Relaxed structures from a DFT study of interstitial O in a stack of amorphous HfO2 between Ru(0001) electrodes

They can include metastable forms and reference structures, such as a clean host or a free molecule. Learned potentials proposed many of the starting structures, and made any amorphous part.

A periodic cell (Hf43O86Ru75), relaxed in HSE06:
204
Lattice="9.7515 0 0 0.3751 9.7442 0 0.8912 0.2495 27.3937" pbc="T T T"
Ru 4.652 1.553 0.039
Ru 2.762 3.419 0
Ru 6.234 6.695 0.002
Ru 8.709 7.316 0.022
Ru 4.327 8.68 -0.002
Ru 2.05 0.903 0.05
Ru 7.283 2.242 0.099
Ru 9.853 2.765 0.107
Ru 5.468 4.079 0.123
Ru 8.009 4.705 0.08
Ru 6.927 9.328 0.051
Ru 3.502 0.422 2.05
Ru 2.392 5.005 1.988
Ru 4.992 5.658 2.05
Ru 0.522 6.928 1.987
Ru 3.13 7.577 2
Ru 5.765 8.229 2.05
Ru 8.397 8.882 2.042
Ru 1.243 9.535 2.031
Ru 6.139 1.085 2.081
Ru 8.76 1.726 2.124
Ru 1.631 2.385 2.115
Ru 4.248 3.03 2.077
Ru 9.518 4.342 2.095
Ru 7.636 6.265 2.06
Ru 6.899 3.666 2.201
Ru 9.124 0.205 4.196
Ru 2 0.845 4.177
Ru 4.636 1.504 4.186
Ru 7.264 2.12 4.215
Ru 9.849 2.84 4.193
Ru 2.729 3.522 4.178
Ru 5.34 4.156 4.179
Ru 8.035 4.798 4.197
Ru 0.899 5.434 4.169
Ru 3.483 6.069 4.171
Ru 6.112 6.733 4.182
Ru 8.775 7.389 4.17
Ru 1.629 8.028 4.174
Ru 4.246 8.671 4.18
Ru 6.891 9.305 4.195
Ru 4.209 3.049 6.245
Ru 7.609 6.311 6.242
Ru 3.474 0.438 6.294
Ru 6.101 1.075 6.315
Ru 8.753 1.729 6.337
Ru 1.58 2.396 6.264
Ru 6.859 3.68 6.279
Ru 9.509 4.359 6.331
Ru 2.367 4.982 6.346
Ru 4.994 5.665 6.291
Ru 0.498 6.935 6.297
Ru 3.096 7.59 6.312
Ru 5.735 8.26 6.314
Ru 1.224 9.535 6.311
Ru 8.371 8.897 6.361
Ru 7.856 4.795 8.249
Ru 1.981 0.948 8.338
Ru 4.654 1.606 8.27
Ru 7.164 2.21 8.309
Ru 5.394 4.099 8.303
Ru 6.11 6.686 8.308
Ru 8.712 7.317 8.343
Ru 1.581 8.023 8.307
Ru 9.143 0.222 8.433
Ru 9.783 2.86 8.378
Ru 2.717 3.364 8.373
Ru 0.947 5.494 8.431
Ru 3.512 6.093 8.369
Ru 4.199 8.652 8.398
Ru 6.808 9.381 8.41
O 2.386 2.053 10.141
O 8.273 6.858 10.277
O 9.455 3.05 10.431
O 3.612 6.051 10.427
O 4.016 8.564 10.496
O 6.702 9.802 10.505
O 9.119 0.342 10.565
O 1.246 5.541 10.616
Hf 4.462 0.607 10.937
Hf 9.048 4.978 10.86
Hf 5.64 6.016 10.997
Hf 2.192 7.587 10.991
Hf 2.985 4.066 11.114
Hf 8.282 8.659 11.265
Hf 0.749 1.577 11.412
O 7.082 4.817 11.738
O 4.313 2.536 11.77
O 2.253 9.628 11.934
O 6.398 7.555 11.958
O 10.01 7.69 12.034
O 1.624 3.35 12.367
O 4.261 5.066 12.453
O 9.332 5.104 12.882
O 4.681 0.259 13.013
O 2.56 7.147 13.117
O 9.631 1.67 13.335
O 7.975 9.331 13.299
Hf 4.723 2.302 13.771
O 6.574 2.96 13.809
Hf 7.465 4.708 13.758
Hf 10.239 6.708 13.833
Hf 6.446 8.028 13.905
Hf 2.975 9.346 13.853
O 2.611 1.642 14.004
Hf 3.855 5.944 14.339
O 5.919 5.983 14.31
Hf 1.15 2.982 14.392
O 8.159 6.859 14.419
O 0.975 8.764 14.532
O 1.737 5.055 14.59
O 4.505 8.089 14.57
Hf 8.728 0.527 14.775
O 4.245 3.974 15.015
O 8.844 3.905 15.178
O 4.71 1.442 15.712
O 6.684 8.536 15.918
O 2.935 9.522 15.945
O 10.115 1.598 15.968
O 9.993 6.607 16.006
O 2.949 6.768 16.131
O 7.573 1.449 16.175
O 2.173 3.142 16.294
O 9.166 8.942 16.474
Hf 4.899 9.341 16.551
Hf 8.01 7.106 16.653
Hf 1.442 8.34 16.653
Hf 1.608 5.161 16.758
Hf 4.227 3.107 16.882
Hf 8.196 3.313 16.996
O 7.884 5.307 17.538
O 6.11 3.516 17.648
O 5.502 6.56 17.672
Hf 1.207 1.962 17.8
O 10.1 3.878 17.798
O 3.405 4.781 17.819
Hf 7.733 0.234 17.942
O 5.756 0.531 18.039
O 1.491 6.796 18.107
O 4.016 8.788 18.242
O 3.273 1.834 18.263
O 1.261 9.67 18.262
O 8.715 1.938 18.492
Hf 3.564 6.812 18.47
O 7.883 8.006 18.457
Hf 6.243 5.209 18.876
Hf 4.537 0.764 19.67
O 4.542 6.073 20.099
O 8.78 9.73 20.082
O 7.54 6.124 20.241
O 2.621 7.568 20.193
O 8.589 3.893 20.346
Hf 1.247 9.04 20.284
O 1.844 4.728 20.369
O 5.747 8.729 20.438
O 0.803 1.556 20.565
O 5.774 4.082 20.608
Hf 9.815 5.462 20.551
O 6.324 1.412 20.712
O 9.715 7.492 20.673
Hf 8.473 1.954 20.847
Hf 7.658 8.096 20.752
O 3.415 9.747 20.83
O 3.841 2.425 20.972
Hf 3.561 4.53 21.317
Hf 4.215 7.775 21.46
Hf 7.048 4.988 21.98
Hf 2.245 1.472 22.117
O 6.062 6.859 22.235
Hf 5.524 2.327 22.339
O 1.474 9.312 22.312
O 9.081 5.469 22.428
O 7.489 3.029 22.491
O 3.178 6.178 22.474
O 8.849 1.14 22.776
O 2.272 3.445 22.772
O 5.055 4.222 22.923
O 7.921 8.452 22.866
O 4.167 1.088 23.121
O 4.23 8.274 23.455
Hf 9.702 9.069 23.635
O 10.461 7.22 23.923
O 7.123 5.391 24.107
O 1.866 1.291 24.178
Hf 6.35 7.479 24.202
Hf 2.774 6.797 24.347
Hf 8.195 2.171 24.439
O 9.523 3.636 24.405
O 6.187 2.359 24.478
Hf 9.246 5.731 24.553
Hf 1.8 3.234 24.777
Hf 3.938 9.878 24.817
Hf 5.513 4.288 25.022
O 4.71 6.26 25.088
O 1.616 5.313 25.161
O 8.912 0.419 25.283
O 3.685 3.609 25.304
O 2.533 8.525 25.325
O 8.081 7.331 25.408
O 5.75 9.065 25.359
Ru 1.739 5.598 27.332
Ru 4.446 6.319 27.308
Ru 9.961 0.506 27.364
Ru 2.545 8.325 27.366
